Relaxed surfaces of CuPt3Ag2 (P-3m1)

Miller indices refer to the conventional cell with roughly a = 2.8 Å, c = 13.6 Å. A slab's termination, or an adsorbate's site, needn't be the most stable one. Unless it was free, the lattice is the bulk crystal's, which may come from another functional.

A (0001) slab (2 Ag, 1 Cu and 3 Pt atoms), relaxed in r2SCAN+rVV10 with the first 2 atoms held:
6
Lattice="2.7582 0 0 -1.3791 2.3887 0 0 0 25.6901" pbc="T T F"
Pt 1.379 0.796 11.964
Cu 0 0 14.034
Pt 0 0 7.213
Ag 0 1.592 9.573
Pt 0 1.592 16.11
Ag 1.379 0.796 18.509

A (0001) slab (2 Ag, 1 Cu and 3 Pt atoms), relaxed in r2SCAN+rVV10 with the first 2 atoms held:
6
Lattice="2.7582 0 0 -1.3791 2.3887 0 0 0 25.6836" pbc="T T F"
Pt 0 1.592 11.341
Ag 1.379 0.796 13.726
Pt 1.379 0.796 7.204
Cu 0 0 9.267
Pt 0 0 16.101
Ag 0 1.592 18.487

A (01-12) slab (10 Ag, 5 Cu and 15 Pt atoms), relaxed in r2SCAN+rVV10:
30
Lattice="2.7582 0 0 0 14.4795 0 0 0 23.5567" pbc="T T F"
Ag 1.379 4.035 7.031
Ag 1.379 9.048 6.989
Pt 0 6.573 7.338
Pt 0 11.581 7.32
Pt 0 1.545 7.401
Cu 1.379 13.817 7.415
Ag 0 4.716 9.444
Ag 0 9.715 9.412
Pt 1.379 12.268 9.546
Cu 0 0.021 9.571
Pt 1.379 2.246 9.609
Pt 1.379 7.253 9.556
Cu 1.379 0.788 11.778
Pt 0 3.021 11.806
Ag 1.379 5.533 11.792
Pt 0 8.028 11.778
Ag 1.379 10.523 11.765
Pt 0 13.034 11.751
Pt 1.379 13.809 13.948
Cu 0 1.555 13.986
Pt 1.379 3.788 14.01
Pt 1.379 8.803 14.001
Ag 0 6.341 14.145
Ag 0 11.339 14.113
Cu 1.379 2.238 16.141
Pt 0 0.031 16.155
Pt 0 4.475 16.236
Pt 0 9.483 16.219
Ag 1.379 12.02 16.525
Ag 1.379 7.008 16.567

A (01-11) slab (20 Ag, 10 Cu and 30 Pt atoms), relaxed in r2SCAN+rVV10:
60
Lattice="2.7582 0 0 0 27.7517 0 0 0 26.1653" pbc="T T F"
Ag 1.379 9.666 7.246
Pt 0 7.254 7.4
Ag 0 23.226 7.579
Pt 0 11.958 8.093
Pt 1.379 25.663 8.157
Cu 0 0.078 8.57
Cu 1.379 14.091 8.573
Ag 0 4.726 8.708
Pt 1.379 2.241 8.844
Ag 1.379 18.702 8.84
Pt 0 16.24 8.891
Pt 0 21.081 9.521
Pt 1.379 7.209 9.64
Ag 0 9.668 9.802
Ag 1.379 23.497 9.985
Pt 1.379 12.139 10.405
Pt 0 25.978 10.464
Cu 1.379 0.414 10.804
Cu 0 14.33 10.792
Pt 0 2.596 11.125
Pt 1.379 16.509 11.182
Ag 1.379 5.041 11.3
Ag 0 18.964 11.376
Pt 0 7.564 11.924
Pt 1.379 21.414 11.889
Ag 1.379 10.02 12.3
Ag 0 23.896 12.408
Pt 0 12.495 12.7
Pt 1.379 26.374 12.756
Cu 0 0.822 13.083
Cu 1.379 14.698 13.083
Pt 1.379 3.023 13.409
Pt 0 16.902 13.465
Ag 0 5.5 13.757
Ag 1.379 19.376 13.865
Pt 0 21.832 14.241
Pt 1.379 7.982 14.276
Ag 0 10.433 14.789
Ag 1.379 24.356 14.866
Pt 1.379 12.888 14.983
Pt 0 26.801 15.04
Cu 1.379 1.231 15.361
Cu 0 15.067 15.373
Pt 0 3.419 15.701
Pt 1.379 17.257 15.761
Ag 1.379 5.9 16.18
Ag 0 19.728 16.363
Pt 1.379 22.188 16.525
Pt 0 8.315 16.644
Ag 1.379 10.694 17.325
Pt 0 13.156 17.274
Pt 1.379 27.156 17.321
Ag 0 24.671 17.457
Cu 0 1.567 17.595
Cu 1.379 15.306 17.593
Pt 1.379 3.734 18.009
Pt 0 17.438 18.072
Ag 0 6.171 18.587
Pt 0 22.143 18.766
Ag 1.379 19.731 18.919

A (01-13) slab (20 Ag, 10 Cu and 30 Pt atoms), relaxed in r2SCAN+rVV10:
60
Lattice="2.7582 0 0 0 30.8666 0 0 0 24.978" pbc="T T F"
Pt 0 6.02 7.349
Ag 1.379 3.526 7.373
Ag 0 18.753 7.44
Pt 0 1.149 8.068
Pt 1.379 16.442 8.119
Cu 0 14.321 8.404
Cu 1.379 29.857 8.385
Ag 1.379 25.149 8.635
Pt 0 27.662 8.624
Ag 0 9.661 8.661
Pt 1.379 12.164 8.669
Pt 1.379 7.244 9.287
Ag 1.379 20.298 9.368
Pt 0 22.796 9.386
Ag 0 4.642 9.66
Pt 1.379 2.208 10.138
Pt 0 17.719 10.097
Cu 0 0.002 10.432
Cu 1.379 15.471 10.503
Pt 1.379 28.658 10.733
Pt 0 13.241 10.768
Ag 1.379 10.714 11.007
Ag 0 26.122 10.965
Pt 0 8.287 11.371
Pt 1.379 23.739 11.494
Ag 0 21.225 11.721
Ag 1.379 5.841 11.799
Pt 1.379 18.779 12.133
Pt 0 3.334 12.184
Cu 1.379 1.109 12.489
Cu 0 16.542 12.489
Pt 1.379 14.306 12.845
Pt 0 29.751 12.794
Ag 1.379 27.244 13.179
Ag 0 11.86 13.257
Pt 1.379 9.346 13.484
Pt 0 24.798 13.607
Ag 0 6.963 14.013
Ag 1.379 22.371 13.971
Pt 1.379 4.427 14.245
Pt 0 19.844 14.21
Cu 0 2.216 14.546
Cu 1.379 17.614 14.475
Pt 1.379 0.011 14.84
Pt 0 15.366 14.881
Ag 0 28.443 15.318
Pt 0 10.289 15.592
Ag 1.379 12.787 15.61
Pt 1.379 25.841 15.691
Ag 1.379 7.936 16.343
Pt 1.379 20.921 16.309
Ag 0 23.424 16.317
Pt 0 5.423 16.354
Cu 1.379 3.227 16.593
Cu 0 18.764 16.574
Pt 0 1.069 16.91
Pt 1.379 16.643 16.859
Ag 0 14.331 17.538
Pt 0 27.065 17.629
Ag 1.379 29.559 17.605
